Relaxed structures: I41/amd Sn(100) on P-6m2 ZrTe(10-10)

5 cells of Sn(100) on 6 of ZrTe(10-10), with [012] along [2-42-3]; the film is strained by −1.4% and −4.1% in the plane and +2.1% along its normal. The learned potential PET-MAD placed the film on the substrate, for up to three pairs of terminations. DFT then relaxed up to 6 Å on each side of the interface, with the rest of the substrate held and the rest of the film rigid, and the same atoms of each slab alone.

The interface (Sn40Te24Zr24), relaxed in r2SCAN+rVV10:
88
Lattice="7.5708 3.8735 0 -7.5708 7.747 0 0 0 35.84" pbc="T T F"
Zr -1.905 3.875 6.551
Zr 1.881 3.875 6.551
Zr 5.666 3.875 6.551
Zr -5.69 7.748 6.551
Zr -1.905 7.748 6.551
Zr 1.881 7.748 6.551
Te -0.01 1.937 7.303
Te 3.775 1.937 7.303
Te -3.796 5.81 7.303
Te -0.01 5.81 7.303
Te 3.775 5.81 7.303
Te -0.01 9.684 7.303
Zr -0.003 3.872 9.512
Zr 3.783 3.872 9.512
Zr 7.568 3.872 9.512
Zr -3.788 7.746 9.512
Zr -0.003 7.746 9.512
Zr 3.782 7.746 9.512
Te 1.89 1.936 10.627
Te -1.895 5.809 10.627
Te 1.89 5.809 10.627
Te 5.675 5.809 10.627
Te -1.895 9.683 10.627
Te 1.89 9.683 10.627
Zr -1.902 3.877 12.817
Zr 1.891 3.873 12.814
Zr 5.686 3.868 12.817
Zr -1.893 7.747 12.814
Zr 1.901 7.742 12.817
Zr -5.687 7.751 12.817
Te -0.004 1.949 13.898
Te 3.784 1.937 13.904
Te -3.789 5.823 13.897
Te -0.001 5.81 13.904
Te 3.788 5.796 13.897
Te 0.003 9.671 13.899
Zr -0.001 0 16.029
Zr -3.786 3.873 16.025
Zr 0.012 3.88 16.073
Zr 3.774 3.866 16.075
Zr -0.012 7.74 16.075
Zr -3.774 7.755 16.072
Te -1.893 1.939 17.247
Te 1.88 1.92 17.25
Te -5.677 5.809 17.246
Te -1.907 5.793 17.25
Te 1.906 5.827 17.251
Te -1.881 9.699 17.25
Sn 3.467 3.519 20.266
Sn 0.411 4.247 20.278
Sn -0.372 7.41 20.266
Sn -3.427 8.138 20.283
Sn -1.916 1.96 20.449
Sn -5.617 5.824 20.448
Sn 1.126 1.175 20.46
Sn -2.59 5.048 20.471
Sn 2.629 6.609 20.469
Sn -1.087 10.481 20.458
Sn 3.402 3.51 23.317
Sn 0.364 4.279 23.325
Sn -0.325 7.381 23.318
Sn -3.363 8.15 23.326
Sn 1.184 1.175 23.454
Sn -1.847 1.953 23.47
Sn -2.659 5.059 23.457
Sn -5.686 5.833 23.469
Sn 2.698 6.601 23.456
Sn -1.145 10.486 23.451
Sn 1.294 1.15 26.454
Sn -1.734 1.925 26.454
Sn 3.272 3.529 26.45
Sn 0.243 4.304 26.45
Sn -2.785 5.078 26.45
Sn 2.809 6.573 26.454
Sn -0.22 7.348 26.454
Sn -3.248 8.122 26.454
Sn 1.757 9.726 26.45
Sn -1.271 10.501 26.45
Sn 1.003 1.208 29.434
Sn 3.572 3.476 29.425
Sn 0.543 4.25 29.425
Sn -2.485 5.025 29.425
Sn -5.513 5.8 29.425
Sn 5.546 5.856 29.434
Sn 2.517 6.631 29.434
Sn -0.511 7.406 29.434
Sn -3.539 8.181 29.434
Sn -0.971 10.448 29.425

The strained slab of I41/amd Sn(100) alone (Sn40), relaxed in r2SCAN+rVV10:
40
Lattice="7.5708 3.8735 0 -7.5708 7.747 0 0 0 22.4" pbc="T T F"
Sn 1.066 1.193 6.73
Sn 3.496 3.493 6.726
Sn 0.468 4.267 6.726
Sn -2.56 5.042 6.727
Sn -5.589 5.817 6.726
Sn 5.609 5.841 6.726
Sn 2.58 6.616 6.728
Sn -0.448 7.391 6.728
Sn -3.476 8.165 6.727
Sn -1.046 10.465 6.727
Sn 1.182 1.176 9.701
Sn -1.846 1.951 9.699
Sn 3.379 3.509 9.698
Sn 0.351 4.284 9.697
Sn -2.677 5.058 9.698
Sn 2.696 6.599 9.7
Sn -0.332 7.374 9.7
Sn -3.36 8.149 9.699
Sn 1.865 9.706 9.697
Sn -1.163 10.481 9.698
Sn 1.291 1.15 12.697
Sn -1.737 1.925 12.697
Sn 3.268 3.529 12.693
Sn 0.24 4.303 12.693
Sn -2.789 5.078 12.693
Sn 2.805 6.573 12.697
Sn -0.223 7.347 12.697
Sn -3.251 8.122 12.697
Sn 1.754 9.726 12.693
Sn -1.275 10.501 12.693
Sn 1 1.208 15.676
Sn 3.568 3.475 15.667
Sn 0.54 4.25 15.667
Sn -2.489 5.025 15.667
Sn -5.517 5.8 15.667
Sn 5.542 5.856 15.676
Sn 2.514 6.631 15.676
Sn -0.514 7.406 15.676
Sn -3.543 8.18 15.676
Sn -0.975 10.448 15.667
